Relaxed structures: Pnma Co2Si(101) on Cmcm AgCuS(110)

3 cells of Co2Si(101) on 3 of AgCuS(110), with [1-1-1] along [1-1-2]; the film is strained by +4.8% and −2.8% in the plane and −0.7% along its normal. The learned potential PET-MAD placed the film on the substrate, for up to three pairs of terminations. DFT then relaxed up to 6 Å on each side of the interface, with the rest of the substrate held and the rest of the film rigid, and the same atoms of each slab alone.

The strained slab of Pnma Co2Si(101) alone (72 Co and 36 Si atoms), relaxed in r2SCAN+rVV10:
108
Lattice="3.8927 8.1124 0 -7.7853 8.1124 0 0 0 24" pbc="T T F"
Si 1.82 8.861 6.446
Si -0.774 11.567 6.446
Si -3.369 14.271 6.446
Co 2.184 6.643 6.622
Co -0.599 6.821 6.635
Co -0.411 9.349 6.622
Co -3.193 9.527 6.634
Co -3.004 12.054 6.622
Co -5.792 12.224 6.637
Co -2.4 3.002 6.842
Co -4.995 5.707 6.842
Co -7.593 8.41 6.842
Si 0.228 2.712 7.145
Si -2.362 5.416 7.146
Si -4.954 8.12 7.146
Si 0.704 5.498 7.91
Si -1.892 8.203 7.91
Si -4.485 10.908 7.912
Co 0.75 7.916 8.292
Co -1.845 10.621 8.293
Co -4.441 13.324 8.292
Co -1.043 4.05 8.532
Co -3.637 6.753 8.532
Co -6.232 9.46 8.529
Co -1.187 1.566 8.578
Co -3.782 4.271 8.577
Co -6.376 6.976 8.577
Si 3.03 7.447 8.698
Si 0.435 10.151 8.699
Si -2.16 12.856 8.698
Co 1.485 3.745 9.087
Co -1.11 6.449 9.086
Co -3.704 9.153 9.085
Co 1.538 6.19 9.938
Co -1.057 8.894 9.937
Co -3.651 11.599 9.938
Si -0.001 2.511 10.276
Si -2.596 5.215 10.276
Si -5.191 7.92 10.275
Co -2.277 2.997 10.433
Co -4.872 5.702 10.433
Co -7.466 8.406 10.432
Co 1.491 8.622 10.465
Co -1.103 11.327 10.465
Co -3.699 14.031 10.465
Co -0.316 4.715 10.755
Co -2.911 7.419 10.755
Co -5.506 10.123 10.755
Si -0.231 7.141 11.087
Si -2.826 9.845 11.087
Si -5.421 12.549 11.087
Si 2.771 7.26 11.826
Si 0.176 9.964 11.826
Si -2.419 12.668 11.826
Co -1.033 1.572 12.164
Co -3.628 4.276 12.164
Co -6.223 6.98 12.164
Co 0.921 3.295 12.479
Co 1.058 5.785 12.452
Co -1.674 5.999 12.479
Co -1.537 8.489 12.452
Co -4.269 8.704 12.479
Co -4.132 11.194 12.452
Si -1.355 3.776 12.632
Si -3.95 6.48 12.632
Si -6.545 9.185 12.632
Co 1.019 8.222 12.996
Co -1.576 10.926 12.996
Co -4.171 13.63 12.996
Co 3.62 7.925 13.829
Co 1.025 10.63 13.829
Co -1.571 13.334 13.829
Si -0.494 6.97 14.207
Si -3.089 9.674 14.207
Si -5.684 12.378 14.207
Co -0.28 2.267 14.339
Co -0.159 4.756 14.343
Co -2.875 4.971 14.339
Co -2.754 7.461 14.343
Co -5.47 7.676 14.339
Co -5.349 10.165 14.343
Co 1.775 6.474 14.665
Co -0.82 9.178 14.665
Co -3.415 11.882 14.665
Si 1.878 8.888 15.029
Si -0.717 11.592 15.029
Si -3.312 14.296 15.029
Si -1.664 3.546 15.62
Si -4.259 6.25 15.62
Si -6.854 8.955 15.62
Co 1.035 3.3 16.117
Co -1.56 6.004 16.117
Co -4.155 8.709 16.117
Co 3.154 7.513 16.343
Co 0.379 7.732 16.305
Co 0.559 10.217 16.343
Co -2.216 10.436 16.305
Co -2.036 12.921 16.343
Co -4.811 13.14 16.305
Si 0.729 5.521 16.539
Si -1.867 8.225 16.539
Si -4.462 10.929 16.539
Co -0.786 1.814 16.757
Co -3.381 4.518 16.757
Co -5.977 7.222 16.757
Co -0.813 4.173 17.499
Co -3.408 6.877 17.499
Co -6.003 9.581 17.499
